Relaxed surfaces of Pd2Si (P-62m)

Miller indices refer to the conventional cell with roughly a = 6.5 Å, c = 3.4 Å. A slab's termination, or an adsorbate's site, needn't be the most stable one. Unless it was free, the lattice is the bulk crystal's, which may come from another functional.

A (0001) slab (18 Pd and 9 Si atoms), relaxed in RPBE with the first 14 atoms held:
27
Lattice="6.5608 0 0 -3.2804 5.6818 0 0 0 23.1699" pbc="T T F"
Pd 4.749 0 5.897
Pd 0.906 1.569 5.897
Pd -2.374 4.112 5.897
Si 3.28 1.894 6.212
Si 0 3.788 6.212
Si 0 0 7.575
Pd 2.548 0 7.654
Pd -1.274 2.206 7.654
Pd 2.007 3.476 7.654
Pd 4.824 0 9.446
Pd 0.868 1.504 9.446
Si 3.28 1.894 9.446
Si 0 3.788 9.446
Pd -2.412 4.178 9.446
Si 0 0 11.236
Pd 2.577 0 11.188
Pd -1.289 2.232 11.188
Pd 1.992 3.45 11.188
Pd 4.792 0 12.976
Pd 0.885 1.532 12.976
Pd -2.396 4.15 12.976
Si 3.28 1.894 13.208
Si 0 3.788 13.208
Si 0 0 14.737
Pd 2.486 0 14.682
Pd -1.243 2.153 14.682
Pd 2.037 3.529 14.682

A (0001) slab (18 Pd and 9 Si atoms), relaxed in RPBE with the first 13 atoms held:
27
Lattice="6.5608 0 0 -3.2804 5.6818 0 0 0 23.1699" pbc="T T F"
Si 0 0 5.913
Pd 2.492 0 5.973
Pd -1.246 2.158 5.973
Pd 2.034 3.524 5.973
Si 3.28 1.894 7.455
Si 0 3.788 7.455
Pd 4.802 0 7.677
Pd 0.88 1.524 7.677
Pd -2.401 4.158 7.677
Si 0 0 9.446
Pd 2.585 0 9.446
Pd -1.293 2.239 9.446
Pd 1.988 3.443 9.446
Si 3.28 1.894 11.05
Si 0 3.788 11.05
Pd 4.829 0 11.245
Pd 0.866 1.5 11.245
Pd -2.414 4.182 11.245
Pd 2.554 0 13.004
Pd -1.277 2.212 13.004
Pd 2.003 3.47 13.004
Si 0 0 13.106
Si 3.28 1.894 14.405
Si 0 3.788 14.405
Pd 4.743 0 14.761
Pd 0.909 1.574 14.761
Pd -2.372 4.108 14.761

A (0001) slab with H added as an adsorbate (1 H, 18 Pd and 9 Si atoms), relaxed in RPBE with the first 14 atoms held:
28
Lattice="6.5608 0 0 -3.2804 5.6818 0 0 0 23.1699" pbc="T T F"
Pd 4.749 0 5.897
Pd 0.906 1.569 5.897
Pd -2.374 4.112 5.897
Si 3.28 1.894 6.212
Si 0 3.788 6.212
Si 0 0 7.575
Pd 2.548 0 7.654
Pd -1.274 2.206 7.654
Pd 2.007 3.476 7.654
Pd 4.824 0 9.446
Pd 0.868 1.504 9.446
Si 3.28 1.894 9.446
Si 0 3.788 9.446
Pd -2.412 4.178 9.446
Si 6.543 0.018 11.22
Pd -1.226 2.251 11.225
Pd 1.908 3.489 11.212
Pd -0.688 5.642 11.203
Pd 4.099 4.153 12.889
Pd 4.784 0.09 13.037
Pd 0.952 1.457 13.007
Si 0.031 3.783 12.964
Si 3.282 1.913 13.225
Pd 1.987 3.557 14.64
Si 6.54 0.008 14.74
Pd -1.117 2.356 14.681
Pd -0.845 5.371 14.75
H -0.951 3.852 15.639

A (0001) slab with H added as an adsorbate (1 H, 18 Pd and 9 Si atoms), relaxed in RPBE with the first 14 atoms held:
28
Lattice="6.5608 0 0 -3.2804 5.6818 0 0 0 23.1699" pbc="T T F"
Pd 4.749 0 5.897
Pd 0.906 1.569 5.897
Pd -2.374 4.112 5.897
Si 3.28 1.894 6.212
Si 0 3.788 6.212
Si 0 0 7.575
Pd 2.548 0 7.654
Pd -1.274 2.206 7.654
Pd 2.007 3.476 7.654
Pd 4.824 0 9.446
Pd 0.868 1.504 9.446
Si 3.28 1.894 9.446
Si 0 3.788 9.446
Pd -2.412 4.178 9.446
Si 0 0 11.232
Pd -1.193 2.284 11.211
Pd 1.899 3.506 11.211
Pd -0.706 5.573 11.211
Si 0 3.788 12.881
Pd 4.808 0.136 12.992
Pd 0.994 1.45 12.992
Pd 4.039 4.096 12.992
Si 3.28 1.894 13.516
Si 0 0 14.731
Pd -1.019 2.327 14.698
Pd 1.775 3.636 14.698
Pd -0.755 5.401 14.698
H 0 3.788 15.463

A (0001) slab with H added as an adsorbate (1 H, 18 Pd and 9 Si atoms), relaxed in RPBE with the first 14 atoms held:
28
Lattice="6.5608 0 0 -3.2804 5.6818 0 0 0 23.1699" pbc="T T F"
Pd 4.749 0 5.897
Pd 0.906 1.569 5.897
Pd -2.374 4.112 5.897
Si 3.28 1.894 6.212
Si 0 3.788 6.212
Si 0 0 7.575
Pd 2.548 0 7.654
Pd -1.274 2.206 7.654
Pd 2.007 3.476 7.654
Pd 4.824 0 9.446
Pd 0.868 1.504 9.446
Si 3.28 1.894 9.446
Si 0 3.788 9.446
Pd -2.412 4.178 9.446
Si 0.006 0.013 11.224
Pd 2.58 0.011 11.192
Pd -1.28 2.241 11.19
Pd 1.978 3.436 11.176
Pd 0.885 1.536 12.979
Pd 4.123 4.143 12.958
Pd 1.524 5.645 12.961
Si 3.292 1.86 13.18
Si -0.038 3.783 13.169
Pd 5.298 2.133 14.65
Pd 1.988 3.446 14.716
Pd -0.807 5.651 14.65
Si 3.253 5.638 14.796
H 2.688 4.653 15.972

A (0001) slab with H added as an adsorbate (1 H, 18 Pd and 9 Si atoms), relaxed in RPBE with the first 14 atoms held:
28
Lattice="6.5608 0 0 -3.2804 5.6818 0 0 0 23.1699" pbc="T T F"
Pd 4.749 0 5.897
Pd 0.906 1.569 5.897
Pd -2.374 4.112 5.897
Si 3.28 1.894 6.212
Si 0 3.788 6.212
Si 0 0 7.575
Pd 2.548 0 7.654
Pd -1.274 2.206 7.654
Pd 2.007 3.476 7.654
Pd 4.824 0 9.446
Pd 0.868 1.504 9.446
Si 3.28 1.894 9.446
Si 0 3.788 9.446
Pd -2.412 4.178 9.446
Si 0 0 11.217
Pd -1.277 2.256 11.18
Pd 1.964 3.448 11.18
Pd -0.688 5.66 11.18
Pd 4.826 0.017 12.98
Pd 0.883 1.493 12.98
Pd 4.132 4.17 12.98
Si 0 3.787 13.141
Si 3.28 1.893 13.228
Pd -1.245 2.229 14.637
Pd 1.972 3.489 14.637
Pd -0.727 5.644 14.637
Si -3.28 5.681 14.843
H 0 0 16.368

A (0001) slab with O added as an adsorbate (1 O, 18 Pd and 9 Si atoms), relaxed in RPBE with the first 14 atoms held:
28
Lattice="6.5608 0 0 -3.2804 5.6818 0 0 0 23.1699" pbc="T T F"
Pd 4.749 0 5.897
Pd 0.906 1.569 5.897
Pd -2.374 4.112 5.897
Si 3.28 1.894 6.212
Si 0 3.788 6.212
Si 0 0 7.575
Pd 2.548 0 7.654
Pd -1.274 2.206 7.654
Pd 2.007 3.476 7.654
Pd 4.824 0 9.446
Pd 0.868 1.504 9.446
Si 3.28 1.894 9.446
Si 0 3.788 9.446
Pd -2.412 4.178 9.446
Pd 2.602 0.023 11.204
Pd -1.293 2.24 11.187
Pd 1.96 3.44 11.204
Si -3.277 5.676 11.218
Pd 4.85 0.021 13.008
Pd 0.837 1.492 13.008
Pd -2.408 4.171 12.957
Si 3.268 1.88 13.164
Si 0.018 3.792 13.164
Pd -1.339 2.319 14.677
Pd 2.056 3.468 14.651
Pd -0.751 5.635 14.651
Si -3.257 5.641 14.914
O -0.488 0.845 16.15

A (0001) slab with O added as an adsorbate (1 O, 18 Pd and 9 Si atoms), relaxed in RPBE with the first 14 atoms held:
28
Lattice="6.5608 0 0 -3.2804 5.6818 0 0 0 23.1699" pbc="T T F"
Pd 4.749 0 5.897
Pd 0.906 1.569 5.897
Pd -2.374 4.112 5.897
Si 3.28 1.894 6.212
Si 0 3.788 6.212
Si 0 0 7.575
Pd 2.548 0 7.654
Pd -1.274 2.206 7.654
Pd 2.007 3.476 7.654
Pd 4.824 0 9.446
Pd 0.868 1.504 9.446
Si 3.28 1.894 9.446
Si 0 3.788 9.446
Pd -2.412 4.178 9.446
Si 0.005 0 11.21
Pd 2.588 0 11.192
Pd -1.283 2.261 11.187
Pd 1.998 3.42 11.187
Pd 4.837 0 12.961
Pd 0.846 1.493 12.988
Pd 4.126 4.189 12.988
Si 3.272 1.897 13.18
Si -0.008 3.784 13.18
Pd 2.557 0 14.638
Pd 5.252 2.254 14.657
Pd 1.971 3.428 14.657
Si 0.019 0 14.843
O 6.125 0 16.354
